Crystal record: Na3Ir3SeS5 (Cm)

Na3Ir3SeS5 was modelled from KIrS2 (R-3m; itself a constructed crystal) by replacing K by Na, then replacing 16.7% of the S by Se in an ordered pattern.

The DFT code relaxed the cell in HSE06, with the DFT code's soft PAW datasets, plane waves to 420 eV, Gaussian smearing of 0.02 eV, and energies, forces and stresses corrected to twice the k-points along each axis by r2SCAN's change. A copy was also relaxed with r2SCAN and r2SCAN+SOC.

Computing times, on virtual CPUs of a shared AMD EPYC server
Method | k-points | One run
HSE06 | 3×3×3 | 2 min on 1 CPU
r2SCAN | 5×5×4 | 88 s on 1 CPU
r2SCAN+SOC | 5×5×4 | 3.2 min on 2 CPUs
One run is the wall time to compute the 12-atom cell from scratch, at fixed geometry with those k-points, plus any analysis of its bands, orbitals and charges, which differs between methods. Semilocal runs correct the energies, forces and stresses of HSE06 for a coarse k-mesh, and a single run's time leaves them out.

The formation energy's elemental references include the S8 molecule. The HSE06 k-mesh is coarse, which can put its gap about 0.05 eV off.

data_Na3Ir3SeS5
_symmetry_space_group_name_H-M 'Cm'
_symmetry_Int_Tables_number 8
_cell_length_a 6.333
_cell_length_b 10.97
_cell_length_c 6.629
_cell_angle_alpha 90
_cell_angle_beta 108.62
_cell_angle_gamma 90
loop_
_atom_site_label
_atom_site_fract_x
_atom_site_fract_y
_atom_site_fract_z
Se1 0.2327 0 0.697
S1 0.2261 0.3332 0.6777
S2 0.2699 0.1649 0.3131
S3 0.7731 0 0.3131
Na1 0.9895 0 0.0043
Na2 0.0085 0.3277 0.0088
Ir1 0.5031 0 0.4956
Ir2 0.4963 0.3311 0.4953

Na has 5 S at 2.80 to 2.94 and 1 Se at 2.92 to 2.93 Å; Ir has 5 S at 2.39 to 2.41 and 1 Se at 2.49 Å.

Method | Band gap (eV) | Formation energy (eV/atom) | Volume per atom (Å³)
HSE06 | 2.08 | −0.845 | 18.18
r2SCAN | 1.30 | −0.835 | 18.19
r2SCAN+SOC | 1.31 | −0.837 | 18.24

In HSE06 the gap is indirect.

At 0 K, HSE06 finds no imaginary vibration at the zone centre. Its HSE06 energy of mixing from NaIrS2 and NaIrSe2 in the R-3m structure is +7 meV/atom.